Relaxed point defects in Li2HfSe3 (C2/m)

Each is one defect in a periodic cell, named by the atoms that it adds and removes. Nearby atoms may have rearranged, and its site needn't be the most stable one. Unless it was free, the lattice is the bulk crystal's, which may come from another functional.

One Se vacancy (Hf10Li20Se29), relaxed in r2SCAN+rVV10:
59
Lattice="-8.8647 0 6.334 0 11.505 0 -7.7466 -17.2575 -6.3226" pbc="T T T"
Li -7.716 -13.505 -6.157
Se -9.966 -13.47 -4.694
Se -6.59 -11.542 -4.726
Se -6.657 -7.752 -4.704
Se -9.732 -5.662 -4.733
Li -12.152 -17.233 -3.16
Li -8.853 -11.5 -3.162
Hf -5.552 -9.653 -3.16
Hf -8.836 -7.653 -3.183
Hf -12.131 -13.427 -3.138
Li -5.473 -5.884 -3.14
Hf -8.776 -3.768 -3.112
Hf -5.621 -1.952 -3.105
Se -11.019 -7.691 -1.653
Se -7.753 -5.726 -1.663
Se -4.462 -3.837 -1.68
Se -11.147 -11.477 -1.6
Se -7.723 -9.506 -1.632
Se -10.982 -3.739 -1.621
Se -4.55 -0.025 -1.601
Se -4.391 3.742 -1.633
Se -7.742 -1.93 -1.527
Li -13.18 -3.869 -0.138
Li -13.304 -11.51 0.014
Li -9.969 -9.558 0.005
Li -13.276 -7.707 0.007
Li -9.94 -5.756 -0.009
Li -6.652 -3.817 0.032
Li -9.982 -1.886 0.036
Li -3.36 -1.924 -0.028
Li -6.681 0.025 0.022
Li -3.312 1.944 0.024
Li -6.623 3.831 0.016
Li -3.319 5.728 0.009
Li -0.014 7.653 -0.008
Se -12.119 -5.788 1.601
Se -8.921 -3.769 1.637
Se -12.375 -2.084 1.616
Se -5.582 -1.955 1.647
Se -8.811 0.015 1.649
Se -8.897 3.78 1.634
Se -5.449 5.756 1.634
Se -2.267 7.772 1.607
Se -12.213 -9.563 1.652
Se -5.556 1.977 1.654
Hf -11.112 -3.864 3.153
Hf -7.768 -1.916 3.162
Li -11.113 0.001 3.184
Hf -7.747 1.946 3.171
Hf -11.088 3.811 3.183
Li -7.762 5.744 3.178
Hf -4.43 7.682 3.163
Se -9.984 -1.994 4.67
Se -6.74 0.002 4.736
Se -9.91 1.992 4.734
Se -6.609 3.771 4.71
Se -10.066 5.747 4.705
Se -6.618 7.741 4.693
Li -8.904 -0.15 6.206
